Relaxed point defects in ZnMg3Te4 (I-42m)

Each is one defect in a periodic cell, named by the atoms that it adds and removes. Nearby atoms may have rearranged, and its site needn't be the most stable one. Unless it was free, the lattice is the bulk crystal's, which may come from another functional.

One Mg vacancy (Mg23Te32Zn8), relaxed in r2SCAN:
63
Lattice="-12.7683 0 0 -12.7683 -12.7683 0 6.3842 6.3842 12.7461" pbc="T T T"
Zn -19.16 -12.706 0.02
Mg -15.899 -9.458 0.041
Zn -19.183 -6.426 0.029
Zn -12.895 -6.396 0.036
Mg -9.58 -3.188 0.041
Zn -12.91 -0.151 0.005
Mg -9.74 -9.441 0.179
Te -14.372 -1.796 1.43
Te -17.554 -11.213 1.534
Te -11.208 -4.892 1.512
Te -14.182 -7.993 1.605
Te -7.938 -7.928 1.639
Te -4.9 -4.886 1.586
Te -7.923 -1.492 1.559
Te -11.606 -11.461 1.893
Mg -2.981 -0.009 3.001
Mg -15.842 -6.414 3.088
Mg -19.165 -9.662 3.199
Mg -12.756 -3.296 3.157
Mg -6.324 -3.11 3.209
Mg -9.61 -6.376 3.293
Mg -9.573 -0.1 3.319
Te -0.791 1.612 3.915
Te -11.172 -8.081 4.741
Te -17.495 -8.023 4.775
Te -14.435 -4.744 4.839
Te -7.97 -4.693 4.834
Te -11.051 -1.852 4.844
Te -4.608 -1.513 4.781
Te -8.081 1.666 4.87
Mg -12.619 0.011 6.145
Zn -9.637 -9.412 6.339
Mg -12.676 -6.396 6.287
Zn -3.151 -3.129 6.34
Mg -6.394 0.004 6.341
Mg -6.361 -6.347 6.374
Zn -9.527 -3.29 6.464
Zn -16.35 -9.139 6.784
Te -1.597 -1.534 7.814
Te -8.007 -7.997 7.932
Te -4.688 -4.68 7.9
Te -8.011 -1.667 7.93
Te 1.632 1.683 7.851
Te -14.397 -7.96 7.974
Te -11.161 -4.736 7.993
Te -4.746 1.647 7.969
Mg -9.633 -0.009 9.495
Mg -9.582 -6.385 9.586
Mg -15.958 -6.287 9.622
Mg -6.382 -3.226 9.584
Mg -12.849 -3.142 9.576
Mg -3.151 -0.03 9.589
Mg -0.022 3.136 9.558
Mg -6.425 3.223 9.61
Te -7.971 1.511 11.133
Te -7.934 -4.858 11.241
Te -11.26 -1.529 11.195
Te -4.887 -1.523 11.208
Te -1.551 1.53 11.237
Te -4.827 4.874 11.222
Te 1.459 4.865 11.179
Te -14.428 -4.732 11.355
Mg 3.045 3.069 12.64
